Relaxed structures from a DFT study of these cases:
- the reaction N-H* + SiMe3(NEt2) → N-SiMe3* + HNEt2 (SiMe3(NEt2) = (diethylamino)trimethylsilane) on amorphous Si3N4 with 4.3 NH2 and 4.3 NH per nm²
- (diethylamino)trimethylsilane adsorbed on amorphous Si3N4 with 4.3 NH2 and 4.3 NH per nm²

They can include metastable forms and reference structures, such as a clean host or a free molecule. Learned potentials proposed many of the starting structures, and made any amorphous part.

A slab (C7H47N47Si32), relaxed in r2SCAN+rVV10 with the first 39 atoms held:
133
Lattice="10.7284 0 0 0.5929 10.8538 0 0 0 30" pbc="T T F"
H 2.188 4.547 6
H 5.754 2.33 6.18
H 10.494 4.26 6.169
H 3.997 7.335 6.398
H 6.981 8.052 6.418
H 3.483 2.948 6.589
H 6.258 10.457 6.727
H 5.228 4.858 6.786
Si 1.007 4.578 6.898
H 1.956 8.568 7.009
H 10.335 1.802 7.178
N 3.734 6.919 7.282
Si 5.192 1.868 7.478
N 3.711 2.662 7.536
N 8.811 6.255 7.483
H 2.967 10.382 7.474
N 5.474 0.144 7.553
H 8.732 0.884 7.606
H 11.187 8.916 7.608
N 0.959 6.191 7.706
Si 7.428 7.49 7.714
N 8.138 0.096 7.828
Si 4.791 5.75 7.882
Si 2.231 7.385 7.867
N 10.335 8.554 8.019
N 1.193 3.546 8.276
Si 10.277 6.88 8.401
N 3.258 10.443 8.433
Si 10.619 2.415 8.501
N 6.178 6.616 8.522
Si 6.696 0.455 8.708
N 6.376 2.136 8.84
Si 2.89 3.427 8.774
Si 9.291 9.658 8.783
Si 8.696 4.95 8.914
N 7.897 8.588 8.904
N 9.094 3.269 8.985
N 3.942 4.813 9.137
N 2.371 7.853 9.543
Si 2.254 0.797 9.612
N 0.533 1.136 9.563
Si 3.482 9.261 9.635
Si 7.498 3.029 9.836
N 9.804 5.959 9.788
N 7.272 4.738 9.887
N 3.072 2.262 9.997
N 4.979 8.646 10.034
Si 6.643 8.909 10.038
Si 6.424 6.199 10.215
N 7.097 10.527 10.341
N 9.641 10.518 10.319
Si 3.911 5.104 10.819
N 3.406 10.563 10.809
Si 10.519 0.267 10.903
Si 1.958 7.074 11.109
N 7.046 7.582 11.083
N 5.008 6.285 11.237
N 2.287 5.351 11.27
N 7.789 2.46 11.458
Si 10.031 5.745 11.453
Si 8.414 10.335 11.509
Si 3.647 2.451 11.62
N 4.626 3.797 11.598
Si 4.71 7.937 11.638
N 0.952 9.68 11.623
N 10.529 4.115 11.837
N 11.101 7.06 11.768
N 4.735 1.267 12.226
N 3.034 7.993 12.156
Si 4.372 10.705 12.247
N 10.478 1.356 12.275
Si 9.432 2.777 12.279
Si 1.466 4.265 12.401
Si 10.613 8.578 12.436
N 8.93 8.86 12.383
Si 6.443 1.777 12.533
H 5.06 4.062 12.473
N 8.71 6.01 12.509
N 2.222 2.693 12.586
Si 7.888 7.492 12.557
N 5.283 9.281 12.613
Si 2.133 9.362 12.847
N 7.379 0.395 12.896
Si 1.268 1.396 13.232
H 8.605 5.307 13.233
N 2.947 10.824 13.323
H 5.391 9.102 13.604
H 7.749 10.641 13.673
N 6.199 2.818 13.871
N 8.994 3.211 13.908
N 0.845 8.818 13.889
N 1.618 4.976 13.962
N 6.967 7.441 14.01
H 6.856 3.539 14.124
H 1.302 5.929 14.076
H 5.285 2.916 14.283
H 8.521 2.473 14.42
H 9.837 3.432 14.43
H 7.072 6.599 14.558
H 0.943 8.158 14.646
H 6.919 8.24 14.637
N 0.783 1.821 14.839
H 1.357 4.401 14.751
H 5.068 10.717 15.07
H 10.702 1.308 15.169
H 4.569 7.86 15.158
H 8.623 0.104 15.28
H 6.002 0.661 15.362
H 1.528 1.695 15.515
H 9.144 7.994 15.677
C 5.222 0.071 15.844
H 3.66 9.244 15.791
C 4.257 8.372 16.07
C 8.42 0.246 16.346
N 6.41 9.666 16.305
H 7.96 1.227 16.49
H 4.173 1.848 16.471
H 3.605 7.692 16.623
C 8.897 8.097 16.736
H 9.383 0.251 16.865
C 4.557 0.928 16.919
C 5.451 8.748 16.94
H 8.329 7.213 17.038
Si 7.996 9.703 17.06
H 5.994 7.834 17.204
H 9.833 8.09 17.303
H 3.715 0.414 17.389
H 5.263 1.208 17.704
H 5.08 9.162 17.891
C 7.868 9.924 18.92
H 6.811 0.022 19.19
H 7.277 9.128 19.38
H 8.86 9.897 19.379

A slab (C7H47N47Si32), relaxed in r2SCAN+rVV10 with the first 39 atoms held:
133
Lattice="10.7284 0 0 0.5929 10.8538 0 0 0 30" pbc="T T F"
H 2.188 4.547 6
H 5.754 2.33 6.18
H 10.494 4.26 6.169
H 3.997 7.335 6.398
H 6.981 8.052 6.418
H 3.483 2.948 6.589
H 6.258 10.457 6.727
H 5.228 4.858 6.786
Si 1.007 4.578 6.898
H 1.956 8.568 7.009
H 10.335 1.802 7.178
N 3.734 6.919 7.282
Si 5.192 1.868 7.478
N 3.711 2.662 7.536
N 8.811 6.255 7.483
H 2.967 10.382 7.474
N 5.474 0.144 7.553
H 8.732 0.884 7.606
H 11.187 8.916 7.608
N 0.959 6.191 7.706
Si 7.428 7.49 7.714
N 8.138 0.096 7.828
Si 4.791 5.75 7.882
Si 2.231 7.385 7.867
N 10.335 8.554 8.019
N 1.193 3.546 8.276
Si 10.277 6.88 8.401
N 3.258 10.443 8.433
Si 10.619 2.415 8.501
N 6.178 6.616 8.522
Si 6.696 0.455 8.708
N 6.376 2.136 8.84
Si 2.89 3.427 8.774
Si 9.291 9.658 8.783
Si 8.696 4.95 8.914
N 7.897 8.588 8.904
N 9.094 3.269 8.985
N 3.942 4.813 9.137
N 2.371 7.853 9.543
Si 2.254 0.797 9.612
N 0.533 1.136 9.563
Si 3.482 9.261 9.635
Si 7.498 3.029 9.836
N 9.805 5.959 9.788
N 7.272 4.739 9.887
N 3.072 2.262 9.997
N 4.979 8.646 10.035
Si 6.642 8.91 10.038
Si 6.423 6.199 10.215
N 7.097 10.527 10.341
N 9.64 10.517 10.32
Si 3.911 5.104 10.819
N 3.406 10.563 10.808
Si 10.519 0.266 10.903
Si 1.958 7.074 11.11
N 7.045 7.583 11.083
N 5.008 6.284 11.237
N 2.286 5.35 11.27
N 7.789 2.46 11.458
Si 10.032 5.746 11.453
Si 8.414 10.335 11.509
Si 3.647 2.45 11.62
N 4.626 3.797 11.598
Si 4.711 7.937 11.639
N 0.952 9.679 11.623
N 10.529 4.116 11.837
N 11.101 7.06 11.768
N 4.735 1.267 12.227
N 3.034 7.994 12.156
Si 4.372 10.705 12.247
N 10.478 1.356 12.275
Si 9.432 2.777 12.279
Si 1.466 4.265 12.401
Si 10.613 8.578 12.436
N 8.929 8.86 12.383
Si 6.443 1.777 12.532
H 5.061 4.062 12.472
N 8.712 6.011 12.509
N 2.221 2.692 12.585
Si 7.887 7.491 12.557
N 5.283 9.281 12.615
Si 2.133 9.362 12.847
N 7.378 0.396 12.896
Si 1.267 1.396 13.231
H 8.601 5.305 13.23
N 2.947 10.824 13.322
H 5.388 9.104 13.606
H 7.746 10.64 13.671
N 6.197 2.819 13.871
N 8.993 3.212 13.907
N 0.845 8.819 13.888
N 1.622 4.975 13.962
N 6.963 7.436 14.008
H 6.855 3.539 14.125
H 1.305 5.927 14.079
H 5.283 2.919 14.279
H 8.521 2.475 14.421
H 9.835 3.437 14.43
H 7.089 6.6 14.56
H 0.942 8.159 14.647
H 6.906 8.237 14.631
N 0.782 1.819 14.839
H 1.364 4.399 14.752
H 4.559 7.846 15.14
H 5.02 10.698 15.084
H 10.698 1.309 15.166
H 8.576 0.165 15.286
H 5.958 0.648 15.333
H 1.524 1.687 15.516
H 9.165 8.05 15.637
C 5.191 0.059 15.838
H 3.641 9.213 15.797
C 4.25 8.345 16.061
N 6.395 9.657 16.29
C 8.374 0.286 16.354
H 7.895 1.255 16.513
H 4.139 1.828 16.479
H 3.612 7.651 16.612
C 8.913 8.128 16.697
H 9.339 0.303 16.871
C 4.553 0.92 16.925
C 5.447 8.726 16.924
H 8.361 7.229 16.981
Si 7.98 9.711 17.046
H 6.001 7.815 17.177
H 9.847 8.13 17.267
H 3.738 0.399 17.432
H 5.283 1.22 17.68
H 5.078 9.128 17.88
C 7.846 9.899 18.909
H 7.356 10.832 19.195
H 7.279 9.079 19.356
H 8.839 9.893 19.366

A slab (C7H47N47Si32), relaxed in r2SCAN+rVV10 with the first 39 atoms held:
133
Lattice="10.7284 0 0 0.5929 10.8538 0 0 0 30" pbc="T T F"
H 2.188 4.547 6
H 5.754 2.33 6.18
H 10.494 4.26 6.169
H 3.997 7.335 6.398
H 6.981 8.052 6.418
H 3.483 2.948 6.589
H 6.258 10.457 6.727
H 5.228 4.858 6.786
Si 1.007 4.578 6.898
H 1.956 8.568 7.009
H 10.335 1.802 7.178
N 3.734 6.919 7.282
Si 5.192 1.868 7.478
N 3.711 2.662 7.536
N 8.811 6.255 7.483
H 2.967 10.382 7.474
N 5.474 0.144 7.553
H 8.732 0.884 7.606
H 11.187 8.916 7.608
N 0.959 6.191 7.706
Si 7.428 7.49 7.714
N 8.138 0.096 7.828
Si 4.791 5.75 7.882
Si 2.231 7.385 7.867
N 10.335 8.554 8.019
N 1.193 3.546 8.276
Si 10.277 6.88 8.401
N 3.258 10.443 8.433
Si 10.619 2.415 8.501
N 6.178 6.616 8.522
Si 6.696 0.455 8.708
N 6.376 2.136 8.84
Si 2.89 3.427 8.774
Si 9.291 9.658 8.783
Si 8.696 4.95 8.914
N 7.897 8.588 8.904
N 9.094 3.269 8.985
N 3.942 4.813 9.137
N 2.371 7.853 9.543
Si 2.261 0.795 9.616
N 0.539 1.138 9.562
Si 3.485 9.26 9.629
Si 7.496 3.029 9.839
N 9.802 5.959 9.787
N 7.274 4.74 9.892
N 3.077 2.261 9.997
N 4.98 8.625 9.996
Si 6.638 8.918 10.038
Si 6.424 6.199 10.215
N 7.1 10.531 10.345
N 9.642 10.521 10.315
Si 3.917 5.098 10.823
N 3.426 10.558 10.807
Si 10.522 0.27 10.896
Si 1.963 7.067 11.099
N 7.035 7.591 11.098
N 5.013 6.283 11.248
N 2.291 5.346 11.266
Si 10.039 5.743 11.45
N 7.787 2.461 11.46
Si 8.423 10.34 11.511
Si 3.649 2.447 11.623
N 4.628 3.792 11.599
Si 4.702 7.944 11.611
N 0.964 9.685 11.607
N 10.531 4.116 11.836
N 11.108 7.055 11.753
N 3.036 7.993 12.136
N 4.74 1.269 12.242
N 10.475 1.356 12.271
Si 9.434 2.776 12.277
Si 4.377 10.706 12.262
Si 1.47 4.265 12.401
Si 10.639 8.575 12.418
N 8.96 8.865 12.376
Si 6.447 1.776 12.544
H 5.077 4.028 12.478
N 8.727 6.027 12.513
Si 7.918 7.512 12.541
N 2.218 2.691 12.582
N 5.261 9.278 12.584
Si 2.145 9.366 12.831
N 7.383 0.391 12.9
Si 1.265 1.394 13.226
H 8.575 5.323 13.227
N 2.943 10.83 13.316
H 5.773 9.121 13.446
H 7.846 10.672 13.721
N 6.192 2.854 13.846
N 9.003 3.208 13.908
N 0.869 8.792 13.867
N 1.632 4.96 13.964
N 7.028 7.648 14.031
H 1.345 5.912 14.139
H 6.904 3.477 14.193
H 6.361 6.912 14.234
H 8.572 2.456 14.433
H 5.353 2.804 14.398
H 9.837 3.485 14.417
H 1 8.098 14.595
N 0.778 1.801 14.842
H 1.428 4.362 14.753
H 7.622 7.769 14.842
H 3.416 7.891 14.909
H 10.684 1.295 15.15
H 9.722 6.422 15.17
H 1.514 1.626 15.516
H 4.191 9.272 15.693
H 10.166 9.511 15.785
C 3.685 8.323 15.877
C 9.643 6.259 16.249
H 2.912 5.849 16.334
H 1.882 9.387 16.316
H 9.994 5.242 16.445
H 4.399 7.647 16.351
H 8.582 6.281 16.518
C 2.449 8.555 16.74
N 1.559 7.393 16.795
C 9.989 9.25 16.832
H 8.913 9.297 17.026
C 2.223 6.133 17.139
H 1.461 5.347 17.16
Si 10.607 7.532 17.23
H 10.462 10.008 17.461
H 2.773 8.873 17.745
C 2.967 6.139 18.472
H 3.786 6.861 18.47
H 3.397 5.155 18.669
C 10.29 7.19 19.049
H 10.567 6.169 19.325
H 2.301 6.393 19.298
H 9.229 7.313 19.283
H 10.851 7.873 19.692

A slab (C7H47N47Si32), relaxed in r2SCAN+rVV10 with the first 39 atoms held:
133
Lattice="10.7284 0 0 0.5929 10.8538 0 0 0 30" pbc="T T F"
H 2.188 4.547 6
H 5.754 2.33 6.18
H 10.494 4.26 6.169
H 3.997 7.335 6.398
H 6.981 8.052 6.418
H 3.483 2.948 6.589
H 6.258 10.457 6.727
H 5.228 4.858 6.786
Si 1.007 4.578 6.898
H 1.956 8.568 7.009
H 10.335 1.802 7.178
N 3.734 6.919 7.282
Si 5.192 1.868 7.478
N 3.711 2.662 7.536
N 8.811 6.255 7.483
H 2.967 10.382 7.474
N 5.474 0.144 7.553
H 8.732 0.884 7.606
H 11.187 8.916 7.608
N 0.959 6.191 7.706
Si 7.428 7.49 7.714
N 8.138 0.096 7.828
Si 4.791 5.75 7.882
Si 2.231 7.385 7.867
N 10.335 8.554 8.019
N 1.193 3.546 8.276
Si 10.277 6.88 8.401
N 3.258 10.443 8.433
Si 10.619 2.415 8.501
N 6.178 6.616 8.522
Si 6.696 0.455 8.708
N 6.376 2.136 8.84
Si 2.89 3.427 8.774
Si 9.291 9.658 8.783
Si 8.696 4.95 8.914
N 7.897 8.588 8.904
N 9.094 3.269 8.985
N 3.942 4.813 9.137
N 2.371 7.853 9.543
Si 2.256 0.796 9.612
N 0.535 1.144 9.566
Si 3.473 9.262 9.639
Si 7.491 3.033 9.843
N 9.797 5.968 9.789
N 7.276 4.75 9.899
N 3.078 2.261 9.993
N 4.975 8.64 9.992
Si 6.624 8.93 10.01
Si 6.406 6.203 10.219
N 7.1 10.533 10.341
N 9.645 10.523 10.302
Si 3.915 5.084 10.822
N 3.399 10.565 10.81
Si 10.522 0.262 10.896
Si 1.997 7.077 11.111
N 6.941 7.639 11.147
N 4.996 6.274 11.229
N 2.299 5.345 11.275
N 7.769 2.462 11.465
Si 10.056 5.75 11.45
Si 8.431 10.298 11.489
Si 3.64 2.436 11.621
N 4.631 3.779 11.612
Si 4.779 7.948 11.631
N 0.961 9.673 11.599
N 10.529 4.109 11.815
N 0.41 7.048 11.756
N 3.076 8.022 12.138
N 4.719 1.245 12.228
N 10.447 1.348 12.276
Si 9.421 2.783 12.267
N 8.964 8.824 12.315
Si 4.327 10.7 12.278
Si 1.464 4.259 12.392
Si 10.64 8.559 12.414
Si 6.425 1.743 12.53
H 5.022 4.056 12.504
N 8.758 6.041 12.526
N 2.205 2.681 12.57
Si 7.898 7.491 12.564
N 5.22 9.283 12.699
Si 2.128 9.359 12.842
H 6.184 9.569 12.845
N 7.272 0.286 12.86
H 8.505 5.269 13.135
Si 1.241 1.398 13.226
N 2.906 10.834 13.324
H 8.157 10.838 13.775
N 6.219 2.738 13.907
N 8.984 3.257 13.879
N 0.846 8.805 13.866
N 1.609 4.955 13.954
N 6.985 7.416 14.005
H 6.786 3.551 14.09
H 1.376 5.928 14.09
H 6.209 8.013 14.241
H 8.451 2.591 14.425
H 5.316 2.767 14.351
H 9.817 3.495 14.408
H 1.323 4.385 14.739
H 0.921 8.208 14.685
N 0.757 1.842 14.832
H 7.398 6.974 14.811
H 3.595 7.376 14.822
H 10.676 1.332 15.165
H 10.007 6.205 15.226
H 1.501 1.713 15.509
H 3.468 5.938 15.816
C 3.71 7.003 15.844
H 2.799 10.158 15.912
H 4.768 7.089 16.113
C 9.912 6.023 16.3
H 9.669 4.968 16.444
H 9.873 8.638 16.364
H 1.249 5.652 16.748
H 9.068 6.605 16.675
H 11.206 9.715 16.652
N 0.98 7.707 16.764
C 3.06 9.785 16.906
C 0.47 6.364 17.043
C 10.751 8.787 17.004
H 4.136 9.938 17.036
Si 2.687 7.963 17.074
H 2.55 10.391 17.658
H 11.036 6.204 18.121
C 10.305 8.945 18.455
H 9.598 9.773 18.55
C 3.158 7.377 18.795
H 9.812 8.045 18.826
H 2.936 6.315 18.931
H 4.23 7.507 18.968
H 11.158 9.152 19.106
H 2.628 7.927 19.576

A slab (C7H47N47Si32), relaxed in r2SCAN+rVV10 with the first 39 atoms held:
133
Lattice="10.7284 0 0 0.5929 10.8538 0 0 0 30" pbc="T T F"
H 2.188 4.547 6
H 5.754 2.33 6.18
H 10.494 4.26 6.169
H 3.997 7.335 6.398
H 6.981 8.052 6.418
H 3.483 2.948 6.589
H 6.258 10.457 6.727
H 5.228 4.858 6.786
Si 1.007 4.578 6.898
H 1.956 8.568 7.009
H 10.335 1.802 7.178
N 3.734 6.919 7.282
Si 5.192 1.868 7.478
N 3.711 2.662 7.536
N 8.811 6.255 7.483
H 2.967 10.382 7.474
N 5.474 0.144 7.553
H 8.732 0.884 7.606
H 11.187 8.916 7.608
N 0.959 6.191 7.706
Si 7.428 7.49 7.714
N 8.138 0.096 7.828
Si 4.791 5.75 7.882
Si 2.231 7.385 7.867
N 10.335 8.554 8.019
N 1.193 3.546 8.276
Si 10.277 6.88 8.401
N 3.258 10.443 8.433
Si 10.619 2.415 8.501
N 6.178 6.616 8.522
Si 6.696 0.455 8.708
N 6.376 2.136 8.84
Si 2.89 3.427 8.774
Si 9.291 9.658 8.783
Si 8.696 4.95 8.914
N 7.897 8.588 8.904
N 9.094 3.269 8.985
N 3.942 4.813 9.137
N 2.371 7.853 9.543
Si 2.261 0.795 9.616
N 0.538 1.136 9.561
Si 3.486 9.261 9.628
Si 7.497 3.029 9.836
N 9.8 5.964 9.787
N 7.275 4.74 9.893
N 3.074 2.263 10.001
N 4.98 8.625 9.996
Si 6.638 8.916 10.039
Si 6.424 6.199 10.216
N 7.103 10.53 10.343
N 9.647 10.516 10.316
Si 3.918 5.099 10.824
N 3.426 10.558 10.805
Si 10.527 0.264 10.898
Si 1.963 7.071 11.103
N 7.037 7.588 11.098
N 5.011 6.286 11.247
N 2.292 5.348 11.268
Si 10.033 5.744 11.447
N 7.791 2.453 11.453
Si 8.427 10.33 11.508
Si 3.653 2.453 11.625
N 4.633 3.796 11.6
Si 4.701 7.947 11.613
N 0.964 9.679 11.616
N 10.522 4.108 11.809
N 11.109 7.052 11.763
N 3.034 7.995 12.144
N 4.741 1.27 12.239
N 10.484 1.355 12.269
Si 9.435 2.771 12.267
Si 4.377 10.708 12.259
Si 1.454 4.265 12.385
Si 10.637 8.573 12.429
N 8.96 8.857 12.374
Si 6.455 1.766 12.532
H 5.089 4.022 12.479
N 8.728 6.023 12.519
Si 7.915 7.507 12.546
N 2.225 2.709 12.591
N 5.266 9.282 12.579
Si 2.145 9.37 12.844
N 7.387 0.381 12.895
Si 1.27 1.404 13.227
H 8.572 5.315 13.228
N 2.942 10.84 13.31
H 5.763 9.126 13.449
H 7.845 10.661 13.715
N 6.214 2.858 13.822
N 9.014 3.2 13.904
N 1.527 5 13.947
N 0.862 8.812 13.882
H 1.081 5.904 14.03
N 7.03 7.648 14.034
H 6.958 3.438 14.176
H 6.345 6.934 14.254
H 8.598 2.431 14.418
H 5.436 2.733 14.448
H 9.863 3.447 14.405
H 0.977 8.148 14.636
H 1.27 4.4 14.722
N 0.789 1.835 14.836
H 7.621 7.767 14.847
H 3.796 8.106 14.888
H 3.51 3.299 15.088
H 5.374 4.968 15.124
H 3.785 5.696 15.069
H 10.754 1.269 15.189
H 1.555 1.761 15.496
C 4.465 5.134 15.718
C 3.955 8.57 15.868
H 4.959 9.004 15.853
C 3.806 3.789 16.02
H 3.236 9.389 15.956
H 7.37 5.323 16.125
H 1.684 6.29 16.385
H 4.467 3.12 16.577
H 2.904 3.942 16.617
N 4.769 5.924 16.903
C 7.252 5.75 17.123
H 7.402 6.83 17.05
Si 3.783 7.304 17.232
C 1.973 6.811 17.303
H 1.327 7.687 17.406
C 5.876 5.447 17.712
H 8.045 5.338 17.751
H 5.785 4.364 17.869
H 1.767 6.139 18.14
H 5.808 5.898 18.704
C 4.306 8.053 18.863
H 5.355 8.357 18.856
H 3.709 8.948 19.056
H 4.156 7.372 19.703

A slab (C3H36N46Si32), relaxed in r2SCAN+rVV10 with the first 39 atoms held:
117
Lattice="10.7284 0 0 0.5929 10.8538 0 0 0 30" pbc="T T F"
H 2.188 4.547 6
H 5.754 2.33 6.18
H 10.494 4.261 6.169
H 3.997 7.335 6.398
H 6.981 8.052 6.417
H 3.483 2.948 6.589
H 6.258 10.457 6.727
H 5.228 4.859 6.786
Si 1.007 4.577 6.898
H 1.956 8.568 7.009
H 10.335 1.802 7.178
N 3.734 6.919 7.282
Si 5.192 1.868 7.478
N 3.711 2.662 7.536
N 8.811 6.255 7.483
H 2.967 10.382 7.474
N 5.474 0.144 7.553
H 8.732 0.884 7.606
H 11.187 8.916 7.608
N 0.959 6.191 7.706
Si 7.428 7.49 7.714
N 8.138 0.096 7.828
Si 4.791 5.75 7.882
Si 2.231 7.385 7.867
N 10.335 8.554 8.019
N 1.193 3.546 8.275
Si 10.277 6.88 8.401
N 3.258 10.443 8.433
Si 10.619 2.415 8.501
N 6.178 6.616 8.522
Si 6.697 0.455 8.707
N 6.376 2.136 8.839
Si 2.889 3.427 8.774
Si 9.291 9.658 8.783
Si 8.696 4.95 8.914
N 7.897 8.588 8.904
N 9.094 3.269 8.985
N 3.942 4.813 9.137
N 2.371 7.853 9.543
Si 2.265 0.795 9.615
N 0.546 1.142 9.559
Si 3.486 9.26 9.63
Si 7.494 3.031 9.837
N 9.795 5.967 9.791
N 7.274 4.742 9.891
N 3.079 2.261 9.996
N 4.982 8.629 10.003
Si 6.641 8.919 10.044
Si 6.425 6.201 10.22
N 7.105 10.533 10.342
N 9.65 10.539 10.302
Si 3.917 5.093 10.82
N 3.43 10.56 10.807
Si 10.53 0.274 10.891
Si 1.966 7.065 11.102
N 7.021 7.597 11.124
N 5.008 6.28 11.237
N 2.294 5.343 11.273
N 7.783 2.463 11.458
Si 10.025 5.747 11.453
Si 8.435 10.344 11.495
Si 3.651 2.446 11.621
N 4.639 3.785 11.588
Si 4.714 7.939 11.617
N 0.973 9.685 11.596
N 10.52 4.117 11.827
N 11.112 7.049 11.764
N 3.039 7.995 12.137
N 4.74 1.267 12.238
N 10.48 1.358 12.266
Si 9.429 2.776 12.273
N 8.976 8.869 12.326
Si 4.377 10.706 12.264
Si 1.459 4.263 12.398
Si 10.645 8.58 12.404
Si 6.448 1.77 12.541
H 5.09 4.022 12.463
N 8.699 6.021 12.513
N 2.223 2.698 12.582
Si 7.928 7.528 12.566
N 5.254 9.276 12.599
Si 2.148 9.37 12.83
N 7.389 0.386 12.886
Si 1.267 1.399 13.225
H 8.631 5.357 13.277
N 2.943 10.834 13.315
H 5.796 9.146 13.443
H 7.895 10.699 13.732
N 6.201 2.803 13.879
N 9.005 3.202 13.906
H 5.211 5.342 13.894
N 0.858 8.821 13.865
N 1.573 4.972 13.96
H 1.232 5.914 14.081
N 7.222 7.78 14.13
H 6.866 3.494 14.184
H 4.168 6.7 14.256
H 8.532 2.468 14.42
H 5.314 2.83 14.351
H 9.852 3.42 14.423
H 7.757 8.536 14.547
H 0.963 8.149 14.61
C 4.91 6.024 14.689
N 0.784 1.823 14.834
H 1.345 4.385 14.75
H 10.716 1.292 15.165
Si 6.379 6.914 15.39
H 1.536 1.691 15.501
H 4.398 5.432 15.452
H 7.955 4.984 15.557
H 5.124 8.915 16.157
C 7.515 5.703 16.254
C 5.828 8.216 16.617
H 8.342 6.227 16.742
H 6.982 5.14 17.025
H 6.674 8.794 17
H 5.33 7.762 17.478

A slab (C3H36N46Si32), relaxed in r2SCAN+rVV10 with the first 39 atoms held:
117
Lattice="10.7284 0 0 0.5929 10.8538 0 0 0 30" pbc="T T F"
H 2.188 4.547 6
H 5.754 2.33 6.18
H 10.494 4.26 6.169
H 3.997 7.335 6.398
H 6.981 8.052 6.418
H 3.483 2.948 6.589
H 6.258 10.457 6.727
H 5.228 4.858 6.786
Si 1.007 4.578 6.898
H 1.956 8.568 7.009
H 10.335 1.802 7.178
N 3.734 6.919 7.282
Si 5.192 1.868 7.478
N 3.711 2.662 7.536
N 8.811 6.255 7.483
H 2.967 10.382 7.474
N 5.474 0.144 7.553
H 8.732 0.884 7.606
H 11.187 8.916 7.608
N 0.959 6.191 7.706
Si 7.428 7.49 7.714
N 8.138 0.096 7.828
Si 4.791 5.75 7.882
Si 2.231 7.385 7.867
N 10.335 8.554 8.019
N 1.193 3.546 8.275
Si 10.277 6.88 8.401
N 3.258 10.443 8.433
Si 10.619 2.415 8.501
N 6.178 6.616 8.522
Si 6.696 0.455 8.708
N 6.376 2.136 8.839
Si 2.89 3.427 8.774
Si 9.291 9.658 8.783
Si 8.696 4.95 8.914
N 7.897 8.588 8.904
N 9.094 3.269 8.985
N 3.942 4.813 9.137
N 2.371 7.853 9.543
Si 2.259 0.795 9.616
N 0.536 1.136 9.562
Si 3.483 9.261 9.629
Si 7.496 3.03 9.837
N 9.806 5.957 9.786
N 7.273 4.741 9.889
N 3.075 2.261 9.997
N 4.978 8.627 10.002
Si 6.638 8.916 10.037
Si 6.425 6.2 10.215
N 7.099 10.53 10.344
N 9.642 10.513 10.318
Si 3.916 5.099 10.823
N 3.422 10.558 10.808
Si 10.521 0.265 10.899
Si 1.962 7.07 11.101
N 7.037 7.59 11.094
N 5.013 6.284 11.25
N 2.291 5.348 11.267
Si 10.04 5.74 11.449
N 7.787 2.464 11.457
Si 8.419 10.332 11.512
Si 3.651 2.448 11.621
N 4.63 3.793 11.597
Si 4.7 7.944 11.615
N 0.961 9.68 11.614
N 10.532 4.112 11.837
N 11.108 7.056 11.76
N 3.033 7.995 12.144
N 4.739 1.269 12.238
N 10.477 1.353 12.27
Si 9.433 2.774 12.276
Si 4.375 10.707 12.261
Si 1.471 4.263 12.4
Si 10.631 8.574 12.424
N 8.95 8.858 12.385
Si 6.448 1.776 12.539
H 5.077 4.026 12.477
N 8.724 6.018 12.502
Si 7.908 7.5 12.547
N 2.221 2.692 12.581
N 5.264 9.278 12.588
Si 2.141 9.367 12.84
N 7.381 0.39 12.892
Si 1.267 1.398 13.226
H 8.587 5.325 13.228
N 2.943 10.83 13.317
H 5.76 9.139 13.459
H 7.876 10.691 13.73
N 6.192 2.852 13.843
N 9 3.194 13.91
N 0.854 8.817 13.879
N 1.629 4.987 13.953
H 6.222 6.908 14.023
N 7.017 7.543 14.035
H 1.356 5.954 14.05
H 6.904 3.473 14.191
H 8.561 2.432 14.417
H 5.356 2.796 14.399
H 9.844 3.43 14.424
H 0.954 8.165 14.643
N 0.78 1.829 14.832
H 1.348 4.439 14.755
H 10.731 1.278 15.175
H 9.87 6.607 15.239
H 9.157 9.643 15.21
H 1.538 1.734 15.499
Si 7.673 7.696 15.645
H 8.705 5.44 15.841
H 7.566 10.179 15.808
C 8.347 9.418 15.91
C 9.055 6.47 15.955
H 5.84 6.363 16.662
H 5.449 8.084 16.67
C 6.257 7.363 16.816
H 8.754 9.507 16.921
H 9.466 6.579 16.962
H 6.578 7.426 17.858
